Relaxed structures: P63mc GaN(10-10) on F-43m BeS(110)

5 cells of GaN(10-10) on 5 of BeS(110), with [1-21-3] along [1-1-2]; the film is strained by +3.7% and −2.1% in the plane and −0.4% along its normal. The learned potential PET-MAD placed the film on the substrate, for up to three pairs of terminations. DFT then relaxed up to 6 Å on each side of the interface, with the rest of the substrate held and the rest of the film rigid, and the same atoms of each slab alone.

The interface (55 Be, 70 Ga, 70 N and 55 S atoms), relaxed in r2SCAN+rVV10:
250
Lattice="3.4399 4.8647 0 -10.3196 9.7294 0 0 0 50.4" pbc="T T F"
S -1.722 3.59 6.811
S 1.717 3.59 6.811
S -8.602 8.455 6.811
S -5.162 8.455 6.811
S -1.722 8.455 6.811
Be -3.442 4.526 7.302
Be -0.002 4.526 7.302
Be -6.882 9.39 7.302
Be -3.442 9.39 7.302
Be -6.882 14.255 7.302
S 0.002 1.22 8.619
Be -1.718 2.434 8.561
Be 1.722 2.434 8.561
S -3.438 6.085 8.619
S 0.002 6.085 8.619
Be -5.158 7.299 8.561
Be -1.718 7.299 8.561
S -6.878 10.949 8.619
S -3.438 10.949 8.619
Be -5.158 12.164 8.561
S -1.72 3.641 10.317
S 1.72 3.641 10.317
Be -3.439 4.861 10.347
Be 0.001 4.861 10.347
S -8.599 8.506 10.317
S -5.159 8.506 10.317
S -1.719 8.506 10.317
Be -6.879 9.726 10.347
Be -3.439 9.726 10.347
Be -6.879 14.591 10.347
S 0 1.216 12.04
Be -1.72 2.432 12.04
Be 1.72 2.432 12.04
S -3.44 6.081 12.04
S 0 6.081 12.04
Be -5.16 7.297 12.04
Be -1.72 7.297 12.04
S -6.88 10.946 12.04
S -3.44 10.946 12.04
Be -5.16 12.162 12.04
Be 0 0 13.76
S -1.72 3.648 13.76
S 1.72 3.648 13.76
Be -3.44 4.865 13.76
Be 0 4.865 13.76
S -8.6 8.513 13.76
S -5.16 8.513 13.76
S -1.72 8.513 13.76
Be -6.88 9.729 13.76
Be -3.44 9.729 13.76
S 0 1.216 15.48
Be -1.72 2.432 15.48
Be 1.72 2.432 15.48
S -3.44 6.081 15.48
S 0 6.081 15.48
Be -5.16 7.297 15.48
Be -1.72 7.297 15.48
S -6.88 10.946 15.48
S -3.44 10.946 15.48
Be -5.16 12.162 15.48
Be 0 0 17.2
S -1.72 3.648 17.2
S 1.72 3.648 17.2
Be -3.44 4.865 17.2
Be 0 4.865 17.2
S -8.6 8.513 17.2
S -5.16 8.513 17.2
S -1.72 8.513 17.2
Be -6.88 9.729 17.2
Be -3.44 9.729 17.2
S 0 1.216 18.92
Be -1.72 2.432 18.92
Be 1.72 2.432 18.92
S -3.44 6.081 18.92
S 0 6.081 18.92
Be -5.16 7.297 18.92
Be -1.72 7.297 18.92
S -6.88 10.946 18.92
S -3.44 10.946 18.92
Be -5.16 12.162 18.92
S -1.726 3.651 20.649
S 1.717 3.657 20.613
Be -3.433 4.878 20.597
S -8.601 8.462 20.645
S -1.703 8.543 20.592
Be -6.867 14.554 20.58
Be 0.006 4.883 20.683
S -5.152 8.534 20.657
Be -6.909 9.731 20.651
Be -3.42 9.745 20.699
S 0.019 1.261 22.282
Be -1.785 2.317 22.281
S -3.402 6.2 22.305
Be -1.616 7.321 22.278
Be -5.258 11.967 22.289
Be -8.508 12.127 22.295
S -0.011 6.025 22.43
Be -5.179 7.352 22.37
S -6.939 10.831 22.354
S -3.399 10.951 22.528
Be -3.386 4.624 23.509
Be -6.944 14.344 23.55
S -1.573 8.524 23.947
S -1.75 3.582 24.045
S -5.442 13.111 24.044
S 1.802 3.573 24.062
S -5.224 8.511 24.246
Be -2.811 9.994 24.448
Be 0.078 4.384 24.647
Be -7.095 8.492 24.922
N -2.836 10.138 26.137
N -0.035 4.306 26.307
Ga -4.591 9.337 26.338
Ga -5.851 12.391 26.308
Ga -1.816 3.54 26.376
N -8.992 11.051 26.41
N -1.432 7.126 26.523
N -7.481 8.211 26.457
Ga -0.349 0.659 26.599
Ga -3.109 6.498 26.621
Ga 1.261 3.07 27.112
Ga -1.547 8.898 27.099
N -5.835 10.631 27.128
N -1.745 1.814 27.212
N -3.155 4.694 27.186
Ga -0.135 5.976 27.225
Ga -6.295 6.918 27.194
Ga -7.681 9.953 27.23
N -7.219 13.46 27.206
N -4.486 7.64 27.268
N 0.692 2.832 29.03
N -6.874 6.681 29.046
N -2.075 8.688 29.027
Ga -5.256 10.858 29.025
Ga -1.117 2.112 29.074
Ga -2.512 4.995 29.067
N -0.694 5.701 29.088
Ga -3.875 7.954 29.097
N -8.244 9.623 29.08
Ga -6.616 13.756 29.067
N -2.422 3.279 29.941
N 2.42 5.239 29.934
N -3.776 6.212 29.945
Ga -0.82 7.446 29.924
Ga -6.986 8.411 29.941
N -5.17 9.142 29.935
Ga -8.373 11.351 29.94
N -6.531 12.039 29.936
Ga 0.591 4.526 29.951
Ga -5.606 5.505 29.952
Ga -0.447 0.637 31.778
Ga -1.823 3.556 31.778
N 0.003 4.268 31.784
Ga -3.199 6.474 31.778
N -1.373 7.187 31.784
N -7.565 8.16 31.784
Ga -4.574 9.393 31.778
N -2.749 10.106 31.784
N -8.941 11.079 31.784
Ga -5.95 12.312 31.778
N -1.717 1.837 32.683
Ga 1.274 3.068 32.688
N -3.093 4.756 32.683
Ga -0.102 5.987 32.688
Ga -6.294 6.96 32.688
N -4.469 7.674 32.683
Ga -1.478 8.906 32.688
Ga -7.67 9.879 32.688
N -5.845 10.593 32.683
N -7.221 13.512 32.683
Ga -1.135 2.096 34.523
N 0.691 2.808 34.528
Ga -2.511 5.015 34.523
N -0.685 5.727 34.528
N -6.877 6.7 34.528
Ga -3.886 7.934 34.523
N -2.061 8.646 34.528
N -8.253 9.619 34.528
Ga -5.262 10.853 34.523
Ga -6.638 13.772 34.523
N -2.405 3.296 35.428
Ga 0.586 4.527 35.432
N 2.41 5.242 35.428
Ga -5.606 5.5 35.432
N -3.781 6.215 35.428
Ga -0.79 7.446 35.432
Ga -6.982 8.419 35.432
N -5.157 9.134 35.428
Ga -8.358 11.338 35.432
N -6.533 12.053 35.428
Ga -0.447 0.637 37.267
Ga -1.823 3.556 37.267
N 0.003 4.268 37.272
Ga -3.199 6.474 37.267
N -1.373 7.187 37.272
N -7.565 8.16 37.272
Ga -4.574 9.393 37.267
N -2.749 10.106 37.272
N -8.941 11.079 37.272
Ga -5.95 12.312 37.267
N -1.717 1.837 38.172
Ga 1.274 3.068 38.177
N -3.093 4.756 38.172
Ga -0.102 5.987 38.177
Ga -6.294 6.96 38.177
N -4.469 7.674 38.172
Ga -1.478 8.906 38.177
Ga -7.67 9.879 38.177
N -5.845 10.593 38.172
N -7.221 13.512 38.172
Ga -1.149 2.094 40.021
N 0.684 2.805 40.018
Ga -2.525 5.013 40.021
N -0.692 5.724 40.018
N -6.883 6.697 40.018
Ga -3.901 7.932 40.021
N -2.068 8.643 40.018
N -8.259 9.615 40.018
Ga -5.277 10.851 40.021
Ga -6.653 13.77 40.021
N -2.402 3.302 40.91
Ga 0.602 4.535 40.867
N 2.414 5.248 40.91
Ga -5.59 5.508 40.867
N -3.778 6.221 40.91
Ga -0.774 7.454 40.867
Ga -6.966 8.427 40.867
N -5.154 9.14 40.91
Ga -8.342 11.346 40.867
N -6.53 12.059 40.91
Ga -0.47 0.637 42.834
Ga -1.846 3.556 42.834
N -0.018 4.25 42.768
Ga -3.222 6.475 42.834
N -1.394 7.168 42.768
N -7.586 8.141 42.768
Ga -4.598 9.394 42.834
N -2.77 10.087 42.768
N -8.962 11.06 42.768
Ga -5.974 12.313 42.834
Ga 1.415 3.133 43.365
Ga 0.04 6.052 43.365
Ga -6.152 7.025 43.365
Ga -1.336 8.97 43.365
Ga -7.528 9.943 43.365
N -1.726 1.84 43.614
N -3.102 4.759 43.614
N -4.478 7.678 43.614
N -5.854 10.597 43.614
N -7.23 13.515 43.614

The strained slab of P63mc GaN(10-10) alone (70 Ga and 70 N atoms), relaxed in r2SCAN+rVV10:
140
Lattice="3.4399 4.8647 0 -10.3196 9.7294 0 0 0 30.72" pbc="T T F"
N -0.004 4.27 6.732
N -1.379 7.189 6.732
N -7.571 8.162 6.732
N -2.755 10.108 6.732
N -8.947 11.081 6.732
Ga -0.3 0.692 6.965
Ga -1.676 3.611 6.964
Ga -3.051 6.529 6.964
Ga -4.427 9.448 6.964
Ga -5.803 12.367 6.965
Ga 1.252 3.069 7.5
Ga -0.124 5.987 7.5
Ga -6.316 6.96 7.5
Ga -1.5 8.906 7.5
Ga -7.692 9.879 7.5
N -1.732 1.811 7.572
N -3.108 4.73 7.572
N -4.484 7.649 7.572
N -5.86 10.567 7.572
N -7.236 13.486 7.572
N 0.695 2.816 9.431
N -0.68 5.734 9.431
N -6.872 6.707 9.431
N -2.057 8.653 9.431
N -8.248 9.626 9.431
Ga -1.114 2.102 9.468
Ga -2.49 5.021 9.468
Ga -3.866 7.94 9.468
Ga -5.242 10.859 9.467
Ga -6.618 13.778 9.468
N -2.408 3.291 10.322
Ga 0.574 4.528 10.314
N 2.408 5.237 10.322
Ga -5.618 5.501 10.314
N -3.783 6.21 10.322
Ga -0.802 7.447 10.314
Ga -6.994 8.42 10.314
N -5.159 9.129 10.322
Ga -8.37 11.338 10.314
N -6.535 12.047 10.322
Ga -0.443 0.639 12.162
Ga -1.818 3.558 12.162
N 0.007 4.271 12.167
Ga -3.194 6.477 12.162
N -1.369 7.189 12.167
N -7.561 8.162 12.167
Ga -4.57 9.396 12.162
N -2.745 10.108 12.167
N -8.937 11.081 12.167
Ga -5.946 12.315 12.162
N -1.713 1.839 13.066
Ga 1.278 3.071 13.071
N -3.089 4.758 13.066
Ga -0.098 5.989 13.071
Ga -6.29 6.963 13.071
N -4.465 7.677 13.066
Ga -1.474 8.908 13.071
Ga -7.666 9.881 13.071
N -5.841 10.596 13.066
N -7.217 13.515 13.066
Ga -1.13 2.099 14.906
N 0.695 2.811 14.911
Ga -2.506 5.018 14.906
N -0.681 5.73 14.911
N -6.873 6.703 14.911
Ga -3.882 7.937 14.906
N -2.057 8.649 14.911
N -8.249 9.622 14.911
Ga -5.258 10.855 14.906
Ga -6.634 13.774 14.906
N -2.401 3.299 15.811
Ga 0.59 4.53 15.816
N 2.415 5.245 15.811
Ga -5.602 5.503 15.816
N -3.777 6.218 15.811
Ga -0.786 7.449 15.816
Ga -6.978 8.422 15.816
N -5.153 9.137 15.811
Ga -8.354 11.341 15.816
N -6.529 12.055 15.811
Ga -0.443 0.639 17.651
Ga -1.818 3.558 17.651
N 0.007 4.271 17.655
Ga -3.194 6.477 17.651
N -1.369 7.189 17.655
N -7.561 8.162 17.655
Ga -4.57 9.396 17.651
N -2.745 10.108 17.655
N -8.937 11.081 17.655
Ga -5.946 12.315 17.651
N -1.713 1.839 18.555
Ga 1.278 3.071 18.56
N -3.089 4.758 18.555
Ga -0.098 5.989 18.56
Ga -6.29 6.963 18.56
N -4.465 7.677 18.555
Ga -1.474 8.908 18.56
Ga -7.666 9.881 18.56
N -5.841 10.596 18.555
N -7.217 13.515 18.555
Ga -1.145 2.097 20.404
N 0.689 2.808 20.401
Ga -2.521 5.016 20.404
N -0.687 5.726 20.401
N -6.879 6.699 20.401
Ga -3.897 7.935 20.404
N -2.063 8.645 20.401
N -8.255 9.618 20.401
Ga -5.272 10.854 20.404
Ga -6.648 13.772 20.404
N -2.398 3.305 21.294
Ga 0.606 4.538 21.25
N 2.418 5.251 21.294
Ga -5.586 5.511 21.25
N -3.774 6.224 21.294
Ga -0.77 7.457 21.25
Ga -6.962 8.43 21.25
N -5.15 9.143 21.294
Ga -8.338 11.349 21.25
N -6.525 12.062 21.294
Ga -0.466 0.64 23.217
Ga -1.842 3.559 23.217
N -0.014 4.252 23.151
Ga -3.218 6.478 23.217
N -1.39 7.171 23.151
N -7.582 8.144 23.151
Ga -4.594 9.397 23.217
N -2.766 10.09 23.151
N -8.958 11.063 23.151
Ga -5.97 12.316 23.217
Ga 1.42 3.135 23.748
Ga 0.044 6.054 23.748
Ga -6.148 7.027 23.748
Ga -1.332 8.973 23.748
Ga -7.524 9.946 23.748
N -1.722 1.843 23.997
N -3.098 4.762 23.997
N -4.474 7.68 23.997
N -5.85 10.599 23.997
N -7.226 13.518 23.997
